Relaxed structures: Pm-3m FeCo(110) on Fm-3m ThO2(110)

2 cells of FeCo(110) on 1 of ThO2(110), with [1-10] along [1-10]; the film is strained by −1.2% and −1.2% in the plane and +1.3% along its normal. The learned potential PET-MAD placed the film on the substrate, for up to three pairs of terminations. DFT then relaxed up to 6 Å on each side of the interface, with the rest of the substrate held and the rest of the film rigid, and the same atoms of each slab alone.

The interface (12 Co, 12 Fe, 20 O and 10 Th atoms), relaxed in r2SCAN+rVV10:
54
Lattice="3.9524 0 0 0 5.5896 0 0 0 43.2" pbc="T T F"
O 0 1.472 6.593
O 0 4.104 6.596
Th 1.982 2.789 6.699
Th 0.002 5.585 8.37
O 1.979 1.411 8.495
O 1.977 4.168 8.496
O 3.951 1.395 10.47
Th 1.978 2.793 10.489
O 3.952 4.188 10.468
Th 0 0 12.439
O 1.976 1.397 12.439
O 1.976 4.192 12.439
O 0 1.397 14.415
Th 1.976 2.795 14.415
O 0 4.192 14.415
Th 0 0 16.392
O 1.976 1.397 16.392
O 1.976 4.192 16.392
O 0 1.397 18.368
Th 1.976 2.795 18.368
O 0 4.192 18.368
Th 0 0 20.316
O 1.976 1.397 20.343
O 1.976 4.192 20.343
O 0 1.414 22.293
O 0 4.177 22.293
Th 1.977 2.796 22.372
Th 0.001 0.001 24.16
O 1.977 1.377 24.321
O 1.977 4.216 24.321
Fe 1.977 1.397 26.408
Fe 1.977 4.199 26.41
Co 0.002 2.798 26.743
Co 0.002 0.004 26.822
Co 1.979 0.004 28.605
Fe 0.003 1.419 28.637
Co 1.979 2.799 28.596
Fe 0.003 4.178 28.637
Co 0.005 0.004 30.643
Fe 1.981 1.4 30.608
Co 0.005 2.799 30.649
Fe 1.981 4.197 30.608
Co 1.979 0.004 32.634
Fe 0.002 1.401 32.634
Co 1.979 2.799 32.634
Fe 0.002 4.196 32.634
Co 0.002 0.004 34.66
Fe 1.979 1.401 34.66
Co 0.002 2.799 34.66
Fe 1.979 4.196 34.66
Co 1.979 0.004 36.685
Fe 0.002 1.401 36.685
Co 1.979 2.799 36.685
Fe 0.002 4.196 36.685

The strained slab of Pm-3m FeCo(110) alone (12 Co and 12 Fe atoms), relaxed in r2SCAN+rVV10:
24
Lattice="3.9524 0 0 0 5.5896 0 0 0 24" pbc="T T F"
Fe 1.979 1.405 6.968
Fe 1.979 4.2 6.968
Co 0.003 0.008 7.076
Co 0.003 2.803 7.076
Co 1.979 0.008 9.002
Fe 0.002 1.405 8.98
Co 1.979 2.803 9.002
Fe 0.002 4.2 8.98
Co 0.001 0.008 11.011
Fe 1.977 1.405 11.008
Co 0.001 2.803 11.011
Fe 1.977 4.2 11.008
Co 1.977 0.008 13.013
Fe 0.001 1.405 13.013
Co 1.977 2.803 13.013
Fe 0.001 4.2 13.013
Co 0.001 0.008 15.038
Fe 1.977 1.405 15.038
Co 0.001 2.803 15.038
Fe 1.977 4.2 15.038
Co 1.977 0.008 17.064
Fe 0.001 1.405 17.064
Co 1.977 2.803 17.064
Fe 0.001 4.2 17.064
